Relaxed structures: CdHfF6

The outermost plane of F on both faces of a (001) film of CdHfF6 was replaced by H, Cl or Br. The film has 16 atoms in its cell. They relaxed, at the in-plane lattice that an earlier step gave it.

A (001) film of CdHfF6, about 8 Å thick, relaxed in PBEsol:
16
Lattice="5.9604 0 0 0 5.9604 0 0 0 21.2111" pbc="T T F"
F 0 0 6.382
Hf 0 0 8.281
F 1.433 1.433 8.396
F 4.528 1.433 8.396
F 1.433 4.528 8.396
F 4.528 4.528 8.396
Cd 2.98 2.98 8.716
F 0 0 10.343
F 2.98 2.98 10.868
Cd 0 0 12.495
F 1.547 1.547 12.815
F 4.413 1.547 12.815
F 1.547 4.413 12.815
F 4.413 4.413 12.815
Hf 2.98 2.98 12.93
F 2.98 2.98 14.829

A (001) film of CdHfF6, about 8 Å thick, with H for the outermost F, relaxed in PBEsol:
16
Lattice="5.9604 0 0 0 5.9604 0 0 0 21.4474" pbc="T T F"
H 0 0 6.546
Hf 0 0 8.409
F 1.424 1.424 8.475
F 4.536 1.424 8.475
F 1.424 4.536 8.475
F 4.536 4.536 8.475
Cd 2.98 2.98 8.793
F 0 0 10.512
F 2.98 2.98 10.935
Cd 0 0 12.654
F 1.556 1.556 12.972
F 4.404 1.556 12.972
Hf 2.98 2.98 13.039
F 1.556 4.404 12.972
F 4.404 4.404 12.972
H 2.98 2.98 14.901

A (001) film of CdHfF6, about 8 Å thick, with Cl for the outermost F, relaxed in PBEsol:
16
Lattice="5.9604 0 0 0 5.9604 0 0 0 21.4474" pbc="T T F"
Cl 0 0 6.058
Hf 0 0 8.403
F 1.429 1.429 8.547
F 4.531 1.429 8.547
F 1.429 4.531 8.547
F 4.531 4.531 8.547
Cd 2.98 2.98 8.838
F 0 0 10.451
F 2.98 2.98 10.996
Cd 0 0 12.61
F 1.551 1.551 12.9
F 4.409 1.551 12.9
F 1.551 4.409 12.9
F 4.409 4.409 12.9
Hf 2.98 2.98 13.044
Cl 2.98 2.98 15.389

A (001) film of CdHfF6, about 8 Å thick, with Br for the outermost F, relaxed in PBEsol:
16
Lattice="5.9604 0 0 0 5.9604 0 0 0 21.4474" pbc="T T F"
Br 0 0 5.906
Hf 0 0 8.408
F 1.428 1.428 8.555
F 4.532 1.428 8.555
F 1.428 4.532 8.555
F 4.532 4.532 8.555
Cd 2.98 2.98 8.834
F 0 0 10.451
F 2.98 2.98 10.996
Cd 0 0 12.613
F 1.552 1.552 12.892
F 4.408 1.552 12.892
F 1.552 4.408 12.892
F 4.408 4.408 12.892
Hf 2.98 2.98 13.039
Br 2.98 2.98 15.541
